Relaxed structures: Pnma Ni2Si(100) on I-42m Cu2HgSiTe4(110)

4 cells of Ni2Si(100) on 2 of Cu2HgSiTe4(110), with [010] along [1-11]; the film is strained by +2.0% and −3.3% in the plane and +0.8% along its normal. The learned potential PET-MAD placed the film on the substrate, for up to three pairs of terminations. DFT then relaxed up to 6 Å on each side of the interface, with the rest of the substrate held and the rest of the film rigid, and the same atoms of each slab alone.

The strained slab of Pnma Ni2Si(100) alone (80 Ni and 40 Si atoms), relaxed in r2SCAN+rVV10:
120
Lattice="7.3147 0 0 2.9304 13.9571 0 0 0 25.6" pbc="T T F"
Ni 0.361 1.004 7.196
Ni 4.019 1.005 7.196
Si 3.802 5.678 7.184
Si 7.459 5.679 7.184
Ni 3.655 7.983 7.196
Ni 7.313 7.983 7.196
Si 3.438 12.656 7.184
Si 7.096 12.657 7.184
Si 2.152 2.207 7.629
Si 5.809 2.208 7.629
Si 5.446 9.186 7.628
Si 9.103 9.186 7.629
Ni 2.011 4.485 7.732
Ni 5.669 4.485 7.732
Ni 5.305 11.464 7.732
Ni 8.962 11.464 7.732
Ni 1.866 6.86 8.3
Ni 5.523 6.86 8.3
Ni 5.16 13.839 8.3
Ni 8.817 13.839 8.3
Ni 3.938 3.019 8.742
Ni 7.596 3.019 8.743
Ni 3.575 9.998 8.743
Ni 7.232 9.998 8.743
Si 0.378 0.745 9.54
Si 4.035 0.745 9.54
Ni 3.799 5.445 9.484
Ni 7.456 5.445 9.484
Si 3.672 7.723 9.54
Si 7.329 7.723 9.54
Ni 3.436 12.424 9.484
Ni 7.093 12.424 9.484
Si 2.013 4.213 9.992
Si 5.67 4.213 9.992
Si 5.307 11.192 9.992
Si 8.964 11.192 9.992
Ni 2.165 1.938 10.179
Ni 5.822 1.937 10.179
Ni 5.459 8.916 10.179
Ni 9.116 8.916 10.179
Ni 1.94 6.483 10.822
Ni 5.598 6.483 10.822
Ni 5.234 13.462 10.822
Ni 8.892 13.462 10.822
Ni 3.862 3.585 11.253
Ni 7.519 3.585 11.253
Ni 3.498 10.563 11.253
Ni 7.155 10.563 11.253
Ni 0.359 1.107 11.842
Ni 4.016 1.107 11.842
Ni 3.653 8.086 11.842
Ni 7.31 8.086 11.842
Si 3.787 5.818 12.058
Si 7.444 5.818 12.058
Si 3.423 12.796 12.058
Si 7.081 12.796 12.058
Si 2.14 2.321 12.475
Si 5.798 2.321 12.475
Si 5.434 9.299 12.475
Si 9.092 9.299 12.475
Ni 2.002 4.595 12.664
Ni 5.66 4.595 12.664
Ni 5.296 11.573 12.664
Ni 8.953 11.573 12.664
Ni 2.229 0.058 13.297
Ni 5.886 0.058 13.297
Ni 1.866 7.036 13.297
Ni 5.523 7.036 13.297
Ni 3.95 2.957 13.703
Ni 7.607 2.957 13.703
Ni 3.586 9.935 13.703
Ni 7.244 9.935 13.703
Ni 3.812 5.438 14.302
Ni 7.469 5.438 14.302
Ni 3.448 12.417 14.302
Ni 7.106 12.417 14.302
Si 0.38 0.722 14.581
Si 4.037 0.722 14.581
Si 3.673 7.701 14.581
Si 7.331 7.701 14.581
Si 2.03 4.246 14.949
Si 5.687 4.246 14.949
Si 5.324 11.224 14.949
Si 8.981 11.224 14.949
Ni 2.164 1.952 15.187
Ni 5.822 1.952 15.187
Ni 5.458 8.931 15.187
Ni 9.115 8.931 15.187
Ni 1.932 6.462 15.747
Ni 5.59 6.462 15.747
Ni 5.226 13.441 15.747
Ni 8.883 13.441 15.747
Ni 3.884 3.507 16.084
Ni 7.542 3.507 16.084
Ni 3.521 10.485 16.084
Ni 7.178 10.485 16.084
Ni 0.394 1.087 16.843
Ni 4.051 1.087 16.843
Ni 3.688 8.065 16.843
Ni 7.345 8.065 16.843
Ni 2.038 4.564 17.359
Ni 5.695 4.564 17.359
Ni 5.332 11.542 17.359
Ni 8.989 11.542 17.359
Si 3.826 5.809 17.479
Si 7.483 5.809 17.479
Si 3.462 12.788 17.479
Si 7.12 12.788 17.479
Si 2.163 2.269 17.555
Si 5.82 2.269 17.555
Si 5.457 9.248 17.555
Si 9.114 9.248 17.555
Ni 2.302 0.038 18.128
Ni 5.959 0.038 18.128
Ni 1.938 7.017 18.128
Ni 5.596 7.017 18.128
Ni 3.944 3.272 18.415
Ni 7.601 3.272 18.415
Ni 3.58 10.25 18.415
Ni 7.238 10.25 18.415
